Relaxed crystal structures

Ca2CuGa (P21/m), relaxed in r2SCAN:
{"group": "P2_1/m", "cell": {"a": 5.71, "b": 4.287, "c": 8.526, "beta": 105.2}, "sites": [["Ca", "2e", 0.2131, 0.25, 0.4278], ["Ca", "2e", 0.7167, 0.25, 0.9287], ["Cu", "2e", 0.1737, 0.25, 0.7766], ["Ga", "2e", 0.6618, 0.25, 0.2783]]}

BaCu2Ga2 (C2/c), relaxed in r2SCAN:
{"group": "C2/c", "cell": {"a": 10.694, "b": 7.079, "c": 7.756, "beta": 132.47}, "sites": [["Ba", "4e", 0, 0.1089, 0.25], ["Cu", "8f", 0.1851, 0.3252, 0.0687], ["Ga", "8f", 0.1145, 0.4278, 0.7071]]}

SmCu2Al (P63/mmc), relaxed in r2SCAN:
{"group": "P6_3/mmc", "cell": {"a": 4.28, "c": 9.114}, "sites": [["Sm", "2c", "1/3", "2/3", 0.25], ["Cu", "4f", "1/3", "2/3", 0.5625], ["Al", "2a", 0, 0, 0]]}

SmCu2Al (Pnma), relaxed in r2SCAN:
{"group": "Pnma", "cell": {"a": 7.648, "b": 6.516, "c": 5.736}, "sites": [["Sm", "4c", 0.045, 0.25, 0.1584], ["Cu", "8d", 0.1704, 0.0584, 0.5934], ["Al", "4c", 0.3802, 0.25, 0.8407]]}

SrCu6Ga6 (Immm), relaxed in r2SCAN:
{"group": "Immm", "cell": {"a": 5.065, "b": 8.659, "c": 8.802}, "sites": [["Sr", "2a", 0, 0, 0], ["Cu", "4h", 0, 0.2603, 0.5], ["Cu", "8k", 0.25, 0.25, 0.25], ["Ga", "4g", 0, 0.3494, 0], ["Ga", "4i", 0, 0, 0.3517], ["Ga", "4j", 0.5, 0, 0.2088]]}

BaCu2Ga2 (C2/m), relaxed in r2SCAN:
{"group": "I2/m", "cell": {"a": 4.705, "b": 4.211, "c": 11.404, "beta": 97.99}, "sites": [["Ba", "2a", 0, 0, 0], ["Cu", "4i", 0.6071, 0, 0.739], ["Ga", "4i", 0.9075, 0, 0.3133]]}
